Relaxed structures from a DFT study of the CsCl-type RuAl(110) / CsCl-type RhAl(110) junction

They can include metastable forms and reference structures, such as a clean host or a free molecule. Learned potentials proposed many of the starting structures, and made any amorphous part.

The stack (20 Al, 10 Rh and 10 Ru atoms), relaxed in r2SCAN under constraints:
40
Lattice="5.1629 0 0 1.721 4.8676 0 0 0 33" pbc="T T F"
Ru 1.721 1.217 6.5
Al 4.302 1.217 6.5
Al 2.581 3.651 6.5
Ru 5.163 3.651 6.5
Ru 0 0 8.61
Al 2.581 0 8.61
Al 0.86 2.434 8.61
Ru 3.442 2.434 8.61
Ru 1.72 1.216 10.712
Al 4.301 1.216 10.704
Al 2.58 3.65 10.704
Ru 5.162 3.65 10.712
Ru 5.162 0 12.806
Ru 3.441 2.434 12.806
Al 6.022 2.433 12.833
Al 4.301 4.867 12.833
Al 4.301 1.216 14.886
Al 2.58 3.65 14.886
Ru 1.72 1.216 14.955
Ru 5.162 3.65 14.955
Al 6.021 2.432 16.985
Al 4.3 4.866 16.985
Rh 3.439 2.432 17.077
Rh 6.881 4.866 17.077
Rh 1.718 1.215 19.15
Al 4.3 1.215 19.123
Al 2.579 3.649 19.123
Rh 5.16 3.649 19.15
Rh 3.439 2.432 21.239
Al 6.021 2.432 21.238
Al 4.3 4.866 21.238
Rh 6.881 4.866 21.239
Rh 1.718 1.215 23.335
Al 4.3 1.215 23.335
Al 2.579 3.649 23.335
Rh 5.16 3.649 23.335
Rh 3.439 2.432 25.44
Al 6.021 2.432 25.44
Al 4.3 4.866 25.44
Rh 6.881 4.866 25.44

One of the parted halves (10 Al and 10 Ru atoms), relaxed in r2SCAN with the first 8 atoms held:
20
Lattice="5.1629 0 0 1.721 4.8676 0 0 0 33" pbc="T T F"
Ru 1.721 1.217 6.5
Al 4.302 1.217 6.5
Al 2.581 3.651 6.5
Ru 5.163 3.651 6.5
Ru 0 0 8.61
Al 2.581 0 8.61
Al 0.86 2.434 8.61
Ru 3.442 2.434 8.61
Ru 1.719 1.217 10.713
Al 4.301 1.216 10.704
Ru 5.162 3.65 10.713
Al 2.581 3.65 10.704
Ru 0 0 12.798
Al 2.582 0.001 12.822
Al 0.861 2.434 12.822
Ru 3.442 2.434 12.797
Ru 1.714 1.213 14.914
Al 4.296 1.214 14.886
Al 2.578 3.646 14.887
Ru 5.158 3.647 14.914

One of the parted halves (10 Al and 10 Ru atoms, net moment 2.1 μB), relaxed in r2SCAN with the first 8 atoms held:
20
Lattice="5.1629 0 0 1.721 4.8676 0 0 0 33" pbc="T T F"
Ru 1.721 1.217 6.5
Al 4.302 1.217 6.5
Al 2.581 3.651 6.5
Ru 5.163 3.651 6.5
Ru 0 0 8.61
Al 2.581 0 8.61
Al 0.86 2.434 8.61
Ru 3.442 2.434 8.61
Ru 1.721 1.217 10.712
Al 4.303 1.217 10.707
Al 2.582 3.651 10.707
Ru 5.163 3.651 10.711
Ru 0.002 0.002 12.805
Al 2.584 0.001 12.816
Al 0.862 2.436 12.816
Ru 3.443 2.435 12.804
Ru 1.722 1.219 14.915
Al 4.303 1.219 14.892
Al 2.585 3.652 14.892
Ru 5.166 3.652 14.915

One of the parted halves (10 Al and 10 Rh atoms), relaxed in r2SCAN with the first 8 atoms held:
20
Lattice="5.1629 0 0 1.721 4.8676 0 0 0 33" pbc="T T F"
Rh 1.718 1.215 23.335
Al 4.3 1.215 23.335
Al 2.579 3.649 23.335
Rh 5.16 3.649 23.335
Rh 3.439 2.432 25.44
Al 6.021 2.432 25.44
Al 4.3 4.866 25.44
Rh 6.881 4.866 25.44
Al 6.017 2.43 16.952
Al 4.296 4.864 16.953
Rh 3.436 2.43 17.116
Rh 6.878 4.864 17.116
Al 4.297 1.213 19.104
Al 2.576 3.647 19.104
Rh 1.716 1.214 19.17
Rh 5.157 3.647 19.17
Rh 3.437 2.431 21.241
Al 6.019 2.431 21.233
Al 4.298 4.865 21.233
Rh 6.879 4.865 21.242
